Relaxed crystal structures

Sr3PtZn2 (Pnma), relaxed in r2SCAN:
{"group": "Pnma", "cell": {"a": 12.718, "b": 4.44, "c": 12.998}, "sites": [["Sr", "4c", 0.0591, 0.25, 0.1268], ["Sr", "4c", 0.2167, 0.25, 0.7958], ["Sr", "4c", 0.3872, 0.25, 0.0509], ["Pt", "4c", 0.1234, 0.25, 0.3679], ["Zn", "4c", 0.2906, 0.25, 0.4844], ["Zn", "4c", 0.4681, 0.25, 0.8141]]}

Ca3PtZn2 (Pnma), relaxed in r2SCAN:
{"group": "Pnma", "cell": {"a": 12.025, "b": 4.287, "c": 12.039}, "sites": [["Ca", "4c", 0.0535, 0.25, 0.1255], ["Ca", "4c", 0.2215, 0.25, 0.7945], ["Ca", "4c", 0.3856, 0.25, 0.0515], ["Pt", "4c", 0.1237, 0.25, 0.3695], ["Zn", "4c", 0.2988, 0.25, 0.4923], ["Zn", "4c", 0.4785, 0.25, 0.8107]]}

Sr3Pt2Zn (Pnma), relaxed in r2SCAN:
{"group": "Pnma", "cell": {"a": 12.149, "b": 4.387, "c": 12.54}, "sites": [["Sr", "4c", 0.0601, 0.25, 0.1191], ["Sr", "4c", 0.1952, 0.25, 0.8083], ["Sr", "4c", 0.3767, 0.25, 0.0582], ["Pt", "4c", 0.3054, 0.25, 0.4811], ["Pt", "4c", 0.4641, 0.25, 0.8193], ["Zn", "4c", 0.1281, 0.25, 0.3681]]}

Sr3PtZn2 (Pnma), relaxed in r2SCAN:
{"group": "Pnma", "cell": {"a": 12.478, "b": 4.341, "c": 13.159}, "sites": [["Sr", "4c", 0.066, 0.25, 0.1122], ["Sr", "4c", 0.1933, 0.25, 0.8181], ["Sr", "4c", 0.3693, 0.25, 0.0587], ["Pt", "4c", 0.301, 0.25, 0.48], ["Zn", "4c", 0.4634, 0.25, 0.8134], ["Zn", "4c", 0.1265, 0.25, 0.3671]]}

Ba3PtZn2 (Pnma), relaxed in r2SCAN:
{"group": "Pnma", "cell": {"a": 13.591, "b": 4.56, "c": 13.556}, "sites": [["Ba", "4c", 0.0674, 0.25, 0.1287], ["Ba", "4c", 0.2124, 0.25, 0.8044], ["Ba", "4c", 0.3918, 0.25, 0.0585], ["Pt", "4c", 0.1268, 0.25, 0.3701], ["Zn", "4c", 0.281, 0.25, 0.4897], ["Zn", "4c", 0.4555, 0.25, 0.818]]}

Ba3Pt2Zn (Pnma), relaxed in r2SCAN:
{"group": "Pnma", "cell": {"a": 12.565, "b": 4.558, "c": 13.186}, "sites": [["Ba", "4c", 0.0682, 0.25, 0.1149], ["Ba", "4c", 0.1877, 0.25, 0.8038], ["Ba", "4c", 0.377, 0.25, 0.053], ["Pt", "4c", 0.307, 0.25, 0.4713], ["Pt", "4c", 0.4515, 0.25, 0.823], ["Zn", "4c", 0.1315, 0.25, 0.3631]]}

Ba3PtZn2 (Pnma), relaxed in r2SCAN:
{"group": "Pnma", "cell": {"a": 13.227, "b": 4.423, "c": 13.901}, "sites": [["Ba", "4c", 0.0735, 0.25, 0.1123], ["Ba", "4c", 0.1895, 0.25, 0.8227], ["Ba", "4c", 0.3693, 0.25, 0.0604], ["Pt", "4c", 0.2955, 0.25, 0.477], ["Zn", "4c", 0.4564, 0.25, 0.8143], ["Zn", "4c", 0.1265, 0.25, 0.366]]}

Ca3Pt2Zn (Pnma), relaxed in r2SCAN:
{"group": "Pnma", "cell": {"a": 11.56, "b": 4.251, "c": 11.643}, "sites": [["Ca", "4c", 0.0523, 0.25, 0.1203], ["Ca", "4c", 0.1983, 0.25, 0.8119], ["Ca", "4c", 0.3748, 0.25, 0.0639], ["Pt", "4c", 0.3092, 0.25, 0.493], ["Pt", "4c", 0.4728, 0.25, 0.817], ["Zn", "4c", 0.1276, 0.25, 0.3729]]}

Sr3Pt2Zn (Pnma), relaxed in PBEsol:
{"group": "Pnma", "cell": {"a": 12.01, "b": 4.351, "c": 12.33}, "sites": [["Sr", "4c", 0.0585, 0.25, 0.1195], ["Sr", "4c", 0.196, 0.25, 0.8082], ["Sr", "4c", 0.3757, 0.25, 0.0593], ["Pt", "4c", 0.3064, 0.25, 0.4833], ["Pt", "4c", 0.4653, 0.25, 0.8191], ["Zn", "4c", 0.1278, 0.25, 0.3702]]}
